Relaxed structures from a DFT study of the aqueous cleavage of the Ga-O bond of Ga(OH)2(H2O)-OZn(OH)(H2O)2 (a cluster model of an oxide of In, Ga, Zn or Sn, such as IGZO or ITO) by OH⁻; 3 further explicit waters, hydrolysis

They can include metastable forms and fragments. Learned potentials proposed many of the starting structures.

The reactants' complex (1 Ga, 16 H, 11 O and 1 Zn atoms, charge -1, singlet), relaxed in B3LYP-D4 in a continuum of water:
29
pbc="F F F"
O 0.422 -1.571 1.267
Zn 1.67 -0.131 0.436
O 2.681 -0.884 -1.033
O 2.44 0.79 1.95
O 0.189 0.954 -0.482
Ga -1.566 0.295 -0.747
O -1.318 -1.555 -0.784
O -2.594 0.699 0.744
O -2.206 0.886 -2.382
O -0.07 0.287 -4.077
O 0.601 1.861 3.457
O 0.774 -1.922 -2.581
O -1.168 -0.171 2.913
H -0.136 -1.116 1.963
H 3.351 -1.507 -0.718
H 1.526 -1.58 -2.014
H 3.13 1.407 1.669
H 0.932 1.853 4.367
H -2.144 -2.061 -0.784
H -2.822 1.64 0.789
H -0.233 -1.782 0.55
H -2.463 1.82 -2.353
H -0.844 0.566 -3.537
H 1.356 1.485 2.893
H 0.525 1.37 -1.291
H 0.279 -0.497 -3.591
H -0.003 -1.904 -1.977
H -1.729 0.191 2.18
H -0.578 0.579 3.173

The products' complex (1 Ga, 16 H, 11 O and 1 Zn atoms, charge -1, singlet), relaxed in B3LYP-D4 in a continuum of water:
29
pbc="F F F"
O 1.331 2.788 1.629
Zn 1.615 1.077 0.752
O 3.168 -0.049 0.617
O 0.904 1.248 -1.165
O 0.131 0.032 1.775
Ga -1.128 -1.788 -1.293
O -1.869 -3.276 -2.115
O 0.449 -1.176 -2.094
O -2.423 -0.452 -1.29
O -0.589 -2.124 0.478
O -1.264 2.473 1.817
O 2.174 -2.455 -0.055
O -1.638 2.099 -0.91
H 1.631 3.522 1.075
H 3.646 -0.082 1.458
H -1.696 3.033 2.477
H 0.754 0.334 -1.565
H -0.008 1.65 -1.121
H -1.2 -3.96 -2.269
H 1.196 -1.646 -1.674
H -0.624 0.643 1.896
H -3.048 -0.551 -2.023
H -1.989 1.176 -1.029
H -1.19 -2.711 0.959
H -0.288 2.742 1.795
H 1.254 -2.446 0.284
H -0.208 -0.788 1.3
H -1.65 2.265 0.059
H 2.56 -1.579 0.233
